Relaxed point defects in TaW3 (Pm-3n)

Each is one defect in a periodic cell, named by the atoms that it adds and removes. Nearby atoms may have rearranged, and its site needn't be the most stable one. Unless it was free, the lattice is the bulk crystal's, which may come from another functional.

Cu in place of one Ta atom (CuTa15W48), relaxed in r2SCAN:
64
Lattice="10.2192 0 0 0 10.2192 0 0 0 10.2192" pbc="T T T"
Cu 0.004 0.002 0.001
Ta 5.115 0.001 0.002
W 2.516 1.28 0.002
W 7.713 1.28 0.002
W 2.56 3.835 0.001
W 7.668 3.836 0.001
Ta 0.004 5.113 0.001
Ta 5.114 5.111 0.001
W 2.56 6.388 0.001
W 7.667 6.388 0.001
W 2.515 8.944 0.002
W 7.714 8.944 0.001
W 0.004 2.514 1.279
W 5.114 2.553 1.275
W 0.004 7.711 1.279
W 5.114 7.669 1.275
W 1.281 0.003 2.513
W 8.946 0.002 2.512
W 3.837 0.002 2.557
W 6.39 0.002 2.558
Ta 2.556 2.554 2.554
Ta 7.671 2.554 2.554
W 1.278 5.112 2.553
W 3.835 5.112 2.554
W 6.392 5.112 2.554
W 8.949 5.112 2.553
Ta 2.556 7.669 2.553
Ta 7.671 7.67 2.553
W 0.004 2.558 3.835
W 5.113 2.555 3.833
W 0.004 7.666 3.835
W 5.113 7.669 3.833
Ta 0.003 0.002 5.111
Ta 5.113 0.002 5.111
W 2.555 1.276 5.111
W 7.67 1.276 5.111
W 2.557 3.834 5.111
W 7.67 3.833 5.111
Ta 0.004 5.112 5.111
Ta 5.114 5.112 5.111
W 2.557 6.39 5.111
W 7.67 6.39 5.111
W 2.555 8.948 5.111
W 7.67 8.947 5.111
W 0.004 2.558 6.387
W 5.113 2.555 6.389
W 0.004 7.665 6.387
W 5.113 7.669 6.389
W 1.281 0.002 7.709
W 3.837 0.002 7.665
W 6.39 0.002 7.665
W 8.946 0.002 7.711
Ta 2.556 2.554 7.669
Ta 7.671 2.554 7.668
W 1.277 5.112 7.668
W 3.835 5.112 7.668
W 6.392 5.112 7.668
W 8.949 5.112 7.668
Ta 2.556 7.669 7.669
Ta 7.671 7.67 7.669
W 0.004 2.514 8.943
W 5.114 2.553 8.947
W 0.004 7.711 8.943
W 5.114 7.669 8.947

Cu in place of one W atom (CuTa16W47), relaxed in r2SCAN:
64
Lattice="10.2192 0 0 0 10.2192 0 0 0 10.2192" pbc="T T T"
Ta 5.135 0.002 0.007
W 2.561 3.838 0.009
W 7.665 3.833 0.005
Ta 0.007 5.112 0.001
Ta 5.114 5.112 0.001
W 2.561 6.385 0.009
W 7.665 6.391 0.005
Ta 0.056 0.002 0.063
W 5.092 2.56 1.282
W 10.179 2.58 1.272
W 10.179 7.644 1.272
W 5.092 7.663 1.282
Cu 1.282 0.001 2.556
W 3.849 0.002 2.556
W 6.391 0.002 2.556
W 8.933 0.002 2.556
Ta 2.507 2.495 2.556
Ta 7.647 2.551 2.556
W 1.312 5.112 2.556
W 3.842 5.112 2.556
W 6.395 5.112 2.556
W 8.952 5.112 2.556
Ta 2.507 7.728 2.556
Ta 7.646 7.672 2.556
W 5.092 2.56 3.831
W 10.179 2.58 3.84
W 10.179 7.644 3.84
W 5.092 7.664 3.831
Ta 0.056 0.002 5.049
Ta 5.135 0.002 5.105
W 2.603 1.286 5.134
W 7.69 1.277 5.114
W 2.561 3.838 5.104
W 7.665 3.833 5.107
Ta 0.007 5.112 5.112
Ta 5.114 5.112 5.112
W 2.561 6.386 5.104
W 7.665 6.391 5.108
W 2.603 8.938 5.134
W 7.69 8.947 5.114
W 0.002 2.55 6.392
W 5.116 2.553 6.387
W 0.002 7.674 6.392
W 5.116 7.67 6.387
W 1.25 0.002 7.666
W 3.829 0.002 7.666
W 6.386 0.002 7.666
W 8.94 0.002 7.666
Ta 2.556 2.558 7.666
Ta 7.667 2.558 7.666
W 1.281 5.112 7.666
W 3.833 5.112 7.666
W 6.391 5.112 7.666
W 8.949 5.112 7.666
Ta 2.556 7.666 7.666
Ta 7.667 7.666 7.666
W 0.002 2.55 8.94
W 5.116 2.553 8.945
W 0.002 7.674 8.94
W 5.116 7.671 8.945
W 2.603 1.286 10.198
W 7.69 1.277 10.218
W 2.603 8.937 10.197
W 7.69 8.947 10.217
